Relaxed structures: R-3m KSmS2(0001) on R-3c Ba3W2O9(11-23)

8 cells of KSmS2(0001) on 1 of Ba3W2O9(11-23), with [10-10] along [01-1-1]; the film is strained by +4.8% and −2.6% in the plane and −0.4% along its normal. The learned potential PET-MAD placed the film on the substrate, for up to three pairs of terminations. DFT then relaxed up to 6 Å on each side of the interface, with the rest of the substrate held and the rest of the film rigid, and the same atoms of each slab alone.

The interface (36 Ba, 24 K, 108 O, 48 S, 24 Sm and 24 W atoms), relaxed in r2SCAN+rVV10:
264
Lattice="7.4355 0 0 -0.5753 16.0933 0 0 0 57.6" pbc="T T F"
O 3.877 14.626 6.57
O 1.088 14.012 7.441
W 2.544 15.011 7.672
O 2.795 0.661 7.787
O 3.672 3.433 7.851
O 4.86 6.156 8.046
Ba 5.936 13.717 8.11
O -0.318 11.528 8.27
O 4.727 10.418 8.668
W 4.267 4.713 8.924
Ba 1.237 2.838 8.981
O 0.395 9.067 8.996
O 7.195 0.211 9.052
O 2.369 5.433 9.155
Ba 3.358 8.235 9.234
O 3.258 14.51 9.244
O 5.875 3.955 9.438
W 6.401 10.197 9.389
Ba 1.838 12.053 9.602
Ba 4.689 1.318 9.739
Ba 7 6.663 9.774
O 5.688 8.723 10.45
O 3.372 3.56 10.574
O 0.39 14.213 10.577
O 2.017 0.727 10.688
O 4.351 5.903 10.701
W -0.159 15.944 10.702
O 6.909 11.175 10.844
O 0.88 4.427 11.211
W 2.47 5.317 11.22
O 1.944 7.062 11.29
O 2.905 9.931 11.316
O 6.988 1.618 11.387
O 4.106 12.485 11.394
O 5.44 15.367 11.357
Ba 5.589 3.981 12.343
O 4.508 1.24 12.438
O 6.708 6.639 12.525
Ba 0.4 9.363 12.505
W 3.611 11.142 12.482
Ba 2.697 14.683 12.506
O 1.713 11.994 12.591
Ba 6.447 13.122 12.838
O 0.011 15.846 12.803
O 3.057 5.018 12.91
W 6.114 0.565 12.959
Ba 1.824 2.372 12.987
Ba 4.181 7.733 13.031
O 5.177 10.406 13.01
O 6.742 1.835 14.085
O 2.722 10.131 14.074
O 3.723 12.479 14.074
O 5.044 15.319 14.076
O 0.4 4.629 14.184
W -0.087 6.376 14.199
O 1.504 7.246 14.175
O 0.222 11.036 14.682
W 1.813 11.905 14.659
O 1.326 13.652 14.673
O 2.994 0.354 14.772
O 4.117 2.962 14.781
O 5.439 5.803 14.783
O 6.44 8.151 14.783
O 3.939 7.838 15.828
Ba 4.986 10.553 15.826
W 3.63 1.622 15.902
Ba 2.722 5.148 15.859
O 6.137 13.223 15.927
Ba -0.118 15.929 15.859
O 1.721 2.436 15.989
O 0.005 6.337 16.274
O 2.449 11.643 16.337
O 5.222 0.935 16.436
Ba 6.439 3.625 16.404
W 5.531 7.151 16.362
Ba 1.269 8.937 16.404
Ba 3.6 14.313 16.438
O 2.722 0.622 17.48
O 3.723 2.97 17.48
O 5.044 5.811 17.482
O 6.167 8.419 17.491
O -0.176 11.214 17.59
W 6.773 12.961 17.605
O 0.929 13.831 17.581
O 0.222 1.527 18.088
W 1.813 2.397 18.065
O 1.326 4.144 18.079
O 2.419 6.938 18.178
O 3.542 9.547 18.187
O 4.863 12.387 18.189
O 5.864 14.736 18.189
Ba 4.986 1.044 19.232
O 3.364 14.422 19.234
O 6.137 3.715 19.333
Ba -0.118 6.42 19.265
W 3.055 8.206 19.308
Ba 2.147 11.733 19.265
O 1.145 9.021 19.395
O 2.449 2.134 19.743
O 6.865 12.921 19.68
Ba 3.6 4.805 19.844
O 4.647 7.519 19.842
Ba 5.864 10.209 19.811
W 4.956 13.736 19.768
Ba 0.693 15.522 19.811
O 2.147 7.206 20.886
O 3.148 9.555 20.886
O 4.469 12.395 20.888
O 5.592 15.004 20.897
O 7.26 1.705 20.996
W 6.773 3.452 21.011
O 0.929 4.322 20.987
O 7.082 8.111 21.494
W 1.238 8.981 21.471
O 0.751 10.728 21.485
O 3.542 0.038 21.593
O 4.863 2.879 21.595
O 5.864 5.227 21.595
O 1.844 13.523 21.584
Ba 4.399 7.6 22.638
Ba 2.154 2.229 22.693
O 3.429 4.915 22.672
O 5.577 10.354 22.684
Ba 6.752 12.999 22.677
W 2.455 14.806 22.716
O 0.552 15.586 22.854
O 6.874 3.379 23.072
O 1.887 8.72 23.138
Ba 5.917 0.68 23.172
W 5.004 4.211 23.22
Ba 0.755 5.981 23.195
O 4.059 14.144 23.243
Ba 3.044 11.426 23.267
O 3.133 0.048 24.317
O 4.499 2.866 24.328
O 5.673 5.463 24.332
O 6.689 8.285 24.292
O 1.585 13.783 24.322
W 6.182 10.023 24.358
O 0.328 10.936 24.375
O 1.797 4.128 24.87
O 4.29 9.492 24.869
O 0.735 1.142 24.992
O 5.274 11.807 25.016
O 6.562 14.607 25.049
W 0.713 15.495 24.995
O 2.959 6.686 25.182
Ba 1.651 8.751 25.84
Ba 4.04 14.357 26.059
O 2.76 11.467 26.171
Ba 6.804 3.112 26.335
W 2.199 5.237 26.253
Ba 5.368 7.14 26.434
O 6.3 9.935 26.405
Ba 3.065 1.956 26.528
O 0.72 6.353 26.486
O 5.294 0.797 26.645
W 4.397 10.744 26.585
Ba 0.078 12.408 26.648
O 1.372 15.253 26.651
O 3.912 5.019 26.965
O 1.572 4.012 27.485
O 3.828 9.28 27.474
O 5.039 11.973 27.702
O 7.194 1.488 28.265
O 4.891 14.95 28.425
W 5.639 0.638 28.61
O 4.145 1.622 28.835
K 1.722 0.454 29.573
K 3.569 4.337 29.592
K 3.765 12.875 29.784
K 3.726 8.637 29.914
S 6.166 0.508 31.049
S 6.191 4.587 31.506
S 2.488 6.539 31.57
S 6.146 8.606 31.621
S 2.389 10.658 31.582
S 6.037 12.624 31.637
S 2.192 14.649 31.644
S 2.538 2.496 31.665
Sm 5.028 2.593 32.952
Sm 1.184 4.54 32.984
Sm 1.13 8.563 33.02
Sm 0.995 12.579 33.046
Sm 4.676 14.579 33.038
Sm 4.939 6.55 33.073
Sm 4.849 10.58 33.121
Sm 1.585 0.508 33.236
S 0.005 2.455 34.477
S 3.709 4.487 34.523
S 3.953 0.511 34.572
S -0.044 6.526 34.558
S 3.587 8.552 34.569
S -0.15 10.558 34.594
S 3.477 12.62 34.563
S -0.364 14.615 34.559
K 6.326 0.472 36.672
K 2.537 2.484 36.672
K 6.183 4.495 36.672
K 2.393 6.507 36.672
K 6.039 8.519 36.672
K 2.249 10.53 36.672
K 5.895 12.542 36.672
K 2.105 14.554 36.672
S 1.369 0.475 38.795
S 5.015 2.486 38.795
S 1.225 4.498 38.795
S 4.871 6.51 38.795
S 1.081 8.521 38.795
S 4.727 10.533 38.795
S 0.937 12.544 38.795
S 4.583 14.556 38.795
Sm 3.847 0.472 40.3
Sm 0.057 2.484 40.3
Sm 3.703 4.495 40.3
Sm -0.086 6.507 40.3
Sm 3.559 8.518 40.3
Sm -0.23 10.53 40.3
Sm 3.416 12.542 40.3
Sm -0.374 14.553 40.3
S 6.327 0.469 41.806
S 2.538 2.481 41.806
S 6.183 4.493 41.806
S 2.394 6.504 41.806
S 6.04 8.516 41.806
S 2.25 10.528 41.806
S 5.896 12.539 41.806
S 2.106 14.551 41.806
K 1.369 0.472 43.929
K 5.015 2.484 43.929
K 1.226 4.495 43.929
K 4.871 6.507 43.929
K 1.082 8.519 43.929
K 4.728 10.53 43.929
K 0.938 12.542 43.929
K 4.584 14.554 43.929
S 3.837 0.446 46.032
S -0.002 2.456 46.037
S 3.693 4.469 46.032
S -0.146 6.479 46.037
S 3.549 8.492 46.032
S -0.29 10.502 46.037
S 3.405 12.515 46.032
S -0.434 14.526 46.037
Sm 2.455 2.446 47.417
Sm 2.311 6.469 47.417
Sm 2.167 10.492 47.417
Sm 2.023 14.516 47.417
Sm 6.31 0.437 47.528
Sm 6.167 4.46 47.528
Sm 6.023 8.483 47.528
Sm 5.879 12.507 47.528
S 1.325 0.415 48.874
S 4.918 2.432 48.931
S 1.181 4.439 48.874
S 4.774 6.455 48.931
S 1.037 8.462 48.874
S 4.631 10.478 48.931
S 0.893 12.485 48.874
S 4.487 14.502 48.931
K 3.685 0.378 50.707
K 3.542 4.401 50.707
K 3.398 8.425 50.707
K 3.254 12.448 50.707

The strained slab of R-3m KSmS2(0001) alone (24 K, 48 S and 24 Sm atoms), relaxed in r2SCAN+rVV10:
96
Lattice="7.4355 0 0 -0.5753 16.0933 0 0 0 34.56" pbc="T T F"
K 1.575 0.59 6.742
K 4.209 4.567 6.841
K 4.059 8.725 6.829
K 3.895 12.881 6.847
S 2.919 2.595 8.626
S 6.569 4.66 8.639
S 2.841 6.651 8.572
S 6.418 8.696 8.639
S 2.692 10.723 8.572
S 6.276 12.736 8.63
S 2.492 14.787 8.632
S 6.775 0.643 8.691
Sm 1.427 8.668 10.04
Sm 5.404 2.616 10.113
Sm 1.569 4.64 10.065
Sm 1.279 12.699 10.06
Sm 4.974 14.721 10.134
Sm 5.274 6.655 10.157
Sm 5.13 10.69 10.155
Sm 1.734 0.629 10.273
S 4.025 4.612 11.601
S 0.292 6.646 11.596
S 3.877 8.651 11.601
S 0.147 10.656 11.593
S 3.734 12.682 11.603
S 4.206 0.606 11.661
S 0.401 2.646 11.653
S -0.027 14.652 11.652
K 6.636 0.577 13.73
K 2.846 2.589 13.73
K 6.492 4.6 13.73
K 2.702 6.612 13.73
K 6.348 8.624 13.73
K 2.558 10.635 13.73
K 6.204 12.647 13.73
K 2.415 14.659 13.73
S 1.678 0.58 15.853
S 5.324 2.591 15.853
S 1.534 4.603 15.853
S 5.18 6.615 15.853
S 1.39 8.626 15.853
S 5.036 10.638 15.853
S 1.246 12.649 15.853
S 4.892 14.661 15.853
Sm 4.156 0.577 17.358
Sm 0.367 2.589 17.358
Sm 4.013 4.6 17.358
Sm 0.223 6.612 17.358
Sm 3.869 8.623 17.358
Sm 0.079 10.635 17.358
Sm 3.725 12.647 17.358
Sm -0.065 14.659 17.358
S 6.637 0.574 18.865
S 2.847 2.586 18.865
S 6.493 4.598 18.865
S 2.703 6.609 18.865
S 6.349 8.621 18.865
S 2.559 10.633 18.865
S 6.205 12.644 18.865
S 2.415 14.656 18.865
K 1.679 0.577 20.987
K 5.325 2.589 20.987
K 1.535 4.6 20.987
K 5.181 6.612 20.987
K 1.391 8.624 20.987
K 5.037 10.635 20.987
K 1.247 12.647 20.987
K 4.893 14.659 20.987
S 4.146 0.55 23.09
S 0.307 2.561 23.095
S 4.002 4.574 23.09
S 0.163 6.584 23.095
S 3.858 8.597 23.09
S 0.019 10.607 23.095
S 3.715 12.62 23.09
S -0.124 14.631 23.095
Sm 2.764 2.551 24.475
Sm 2.62 6.574 24.475
Sm 2.476 10.597 24.475
Sm 2.333 14.621 24.475
Sm 6.62 0.542 24.586
Sm 6.476 4.565 24.586
Sm 6.332 8.588 24.586
Sm 6.188 12.612 24.586
S 1.634 0.52 25.932
S 1.49 4.543 25.932
S 1.347 8.567 25.932
S 1.203 12.59 25.932
S 5.228 2.537 25.989
S 5.084 6.56 25.989
S 4.94 10.583 25.989
S 4.796 14.607 25.989
K 3.995 0.483 27.765
K 3.851 4.506 27.765
K 3.707 8.53 27.765
K 3.563 12.553 27.765
